Relaxed structures: Cmcm Sr2Ta2O7(010) on F-43m VFeSb(110)

1 cell of Sr2Ta2O7(010) on 1 of VFeSb(110), with [100] along [1-10]; the film is strained by +2.6% and +0.9% in the plane and −1.1% along its normal. The learned potential PET-MAD placed the film on the substrate, for up to three pairs of terminations. DFT then relaxed up to 6 Å on each side of the interface, with the rest of the substrate held and the rest of the film rigid, and the same atoms of each slab alone.

The interface (11 Fe, 28 O, 11 Sb, 8 Sr, 8 Ta and 11 V atoms), relaxed in r2SCAN+rVV10:
77
Lattice="4.0576 0 0 0 5.7383 0 0 0 60.48" pbc="T T F"
Sb 4.057 2.68 6.541
Fe 2.029 4.205 6.968
V 4.056 5.588 6.966
Fe 4.056 1.352 8.746
V 2.029 2.849 8.666
Sb 2.027 5.712 8.878
Sb 4.056 2.826 10.766
Fe 2.026 4.268 10.88
V 0.001 5.696 10.863
Sb 2.029 0 12.843
Fe 0 1.435 12.843
V 2.029 2.869 12.843
V 0 0 14.871
Sb 0 2.869 14.871
Fe 2.029 4.304 14.871
Sb 2.029 0 16.9
Fe 0 1.435 16.9
V 2.029 2.869 16.9
V 0 0 18.929
Sb 0 2.869 18.929
Fe 2.029 4.304 18.929
Sb 2.029 0 20.958
Fe 0 1.435 20.958
V 2.029 2.869 20.958
Sb 0 2.852 22.993
Fe 2.029 4.288 22.974
V 0 5.726 22.981
Fe 0 1.383 25.01
V 2.03 2.84 25.033
Sb 2.029 5.735 24.994
Fe 2.03 4.207 26.884
Sb 0.001 2.708 27.059
V 0 5.42 27.179
O 0 5.631 29.114
O 0 2.617 29.946
Sr 2.029 4.034 29.889
Ta 0.001 0.976 30.707
O 2.029 0.754 30.927
O 4.057 4.93 32.108
O 0 1.974 32.494
Ta 0 3.638 33.519
Sr 2.029 0.774 33.577
O 2.028 3.638 33.66
O 4.054 2.206 34.996
O 0.002 5.071 34.991
O 2.028 0.767 36.27
Sr 2.029 3.636 36.449
Ta 4.057 0.767 36.468
O 0.001 2.233 37.682
O 4.055 5.038 37.68
O 2.028 3.636 39.038
Ta 0 3.635 39.306
O 4.057 2.275 40.568
O 0 4.994 40.57
Sr 2.028 0.765 40.681
Sr 4.057 3.634 42.742
O 2.027 2.124 42.852
O 2.029 5.144 42.857
Ta 2.029 0.767 44.119
O 0 0.769 44.386
O 2.03 2.168 45.745
O 2.027 5.105 45.745
Sr 0 0.768 46.974
Ta 2.028 3.637 46.956
O 4.057 3.636 47.153
O 2.026 2.206 48.435
O 2.03 5.071 48.431
O 0 0.767 49.71
Ta 2.044 0.767 49.903
Sr 0.012 3.636 49.913
O 2.03 2.23 51.12
O 2.026 5.048 51.126
O 0.001 3.633 52.506
Ta 2.036 3.627 52.834
Sr 0.004 0.751 53.471
O 2.033 2.165 53.927
O 2.034 5.081 53.939

The strained slab of Cmcm Sr2Ta2O7(010) alone (28 O, 8 Sr and 8 Ta atoms), relaxed in r2SCAN+rVV10:
44
Lattice="4.0576 0 0 0 5.7383 0 0 0 38.4" pbc="T T F"
O 0.004 2.033 6.942
O 0.004 4.872 7.082
Sr 2.034 3.408 7.42
Ta 0.006 0.632 8.118
O 2.032 0.711 8.444
O 0.003 2.194 9.763
O 0.002 5.123 9.879
Sr 2.036 0.728 11.032
Ta 0.008 3.601 11.035
O 2.031 3.601 11.202
O 4.056 2.181 12.514
O 0.003 5.046 12.51
O 2.03 0.742 13.789
Ta 0.001 0.742 13.987
Sr 2.03 3.612 13.968
O 0.003 2.208 15.2
O 4.057 5.013 15.198
O 2.03 3.611 16.557
Ta 0.001 3.611 16.824
O 0.001 2.25 18.087
O 0.002 4.97 18.089
Sr 2.03 0.74 18.2
Sr 0.001 3.609 20.261
O 2.029 2.1 20.37
O 2.031 5.119 20.376
Ta 2.03 0.742 21.637
O 0.002 0.744 21.904
O 2.031 2.143 23.264
O 2.028 5.08 23.263
Sr 0.002 0.743 24.492
Ta 2.03 3.612 24.474
O 0.001 3.611 24.672
O 2.032 5.046 25.949
O 2.028 2.181 25.953
O 0.001 0.742 27.228
Ta 2.046 0.742 27.422
Sr 0.014 3.612 27.431
O 2.032 2.205 28.638
O 2.028 5.024 28.644
O 0.003 3.608 30.024
Ta 2.038 3.602 30.352
Sr 0.006 0.726 30.989
O 2.034 2.141 31.445
O 2.035 5.056 31.457
